Relaxed crystal structures

TiFeAs (P4/nmm), no spin, relaxed in r2SCAN:
{"group": "P4/nmm", "origin": 2, "cell": {"a": 3.712, "c": 5.985}, "sites": [["Ti", "2c", 0.25, 0.25, 0.3104], ["Fe", "2a", 0.75, 0.25, 0], ["As", "2c", 0.25, 0.25, 0.7514]]}

TiVAs (I4/mmm), relaxed in r2SCAN:
{"group": "I4/mmm", "cell": {"a": 3.638, "c": 13.464}, "sites": [["Ti", "4e", 0, 0, 0.329], ["V", "4c", 0, 0.5, 0], ["As", "4e", 0, 0, 0.1366]]}
